Relaxed surfaces of TaLa3N4 (C2/m)

Miller indices refer to the conventional cell with roughly a = 12.0 Å, b = 3.5 Å, c = 6.2 Å, beta = 101.8°. A slab's termination, or an adsorbate's site, needn't be the most stable one. Unless it was free, the lattice is the bulk crystal's, which may come from another functional.

A (31-1) slab (9 La, 12 N and 3 Ta atoms), relaxed in RPBE with the first 8 atoms held:
24
Lattice="7.174 0 0 3.584 7.1149 0 0 0 21.1613" pbc="T T F"
N 9.152 5.501 10.343
Ta 0 0 10.581
La 3.587 0 10.581
N 5.666 1.534 10.554
La 7.222 3.499 10.587
La 3.536 3.616 10.574
N 5.092 5.581 10.607
N 1.606 1.614 10.818
La 5.534 1.623 8.023
La 1.908 2.083 7.968
N 3.334 3.993 7.953
La 5.369 5.468 7.967
N 7.601 6.915 7.997
N 7.542 3.921 8.082
Ta 8.97 5.368 8.357
N 10.73 7.082 8.397
N 0.028 0.033 12.765
Ta 1.788 1.747 12.805
N 3.216 3.194 13.08
La 5.224 5.492 13.139
N 3.157 0.2 13.164
La 5.389 1.647 13.194
N 7.424 3.122 13.209
La 8.85 5.032 13.193

A (31-1) slab with N added as an adsorbate (9 La, 13 N and 3 Ta atoms), relaxed in RPBE with the first 15 atoms held:
25
Lattice="7.174 0 0 3.584 7.1149 0 0 0 21.1613" pbc="T T F"
La 1.908 2.083 6.718
N 3.334 3.993 6.703
La 5.369 5.468 6.717
N 7.601 6.915 6.747
La 5.534 1.623 6.773
N 7.542 3.921 6.832
Ta 8.97 5.368 7.107
N 10.73 7.082 7.147
N 9.152 5.501 9.093
Ta 0 0 9.331
La 3.587 0 9.331
N 5.666 1.534 9.304
La 7.222 3.499 9.337
La 3.536 3.616 9.324
N 5.092 5.581 9.357
N 1.558 1.523 9.856
N 10.228 6.652 11.23
N 6.806 4.024 11.651
N 3.555 0.218 11.924
Ta 2.295 1.732 11.857
N 3.248 3.491 11.98
La 5.963 1.679 12.119
La 5.017 5.659 12.051
La 8.627 5.143 12.396
N 0.908 1.291 13.061

A (31-1) slab (9 La, 12 N and 3 Ta atoms), relaxed in RPBE with the first 15 atoms held:
24
Lattice="7.174 0 0 3.584 7.1149 0 0 0 21.1613" pbc="T T F"
La 1.908 2.083 6.718
N 3.334 3.993 6.703
La 5.369 5.468 6.717
N 7.601 6.915 6.747
La 5.534 1.623 6.773
N 7.542 3.921 6.832
Ta 8.97 5.368 7.107
N 10.73 7.082 7.147
N 9.152 5.501 9.093
Ta 0 0 9.331
La 3.587 0 9.331
N 5.666 1.534 9.304
La 7.222 3.499 9.337
La 3.536 3.616 9.324
N 5.092 5.581 9.357
N 1.636 1.608 9.447
N 0.069 0.075 11.499
Ta 1.772 1.73 11.484
N 3.216 3.186 11.813
N 3.143 0.203 11.884
La 5.386 1.65 11.932
N 7.423 3.115 11.935
La 5.232 5.498 11.888
La 8.867 4.997 11.956
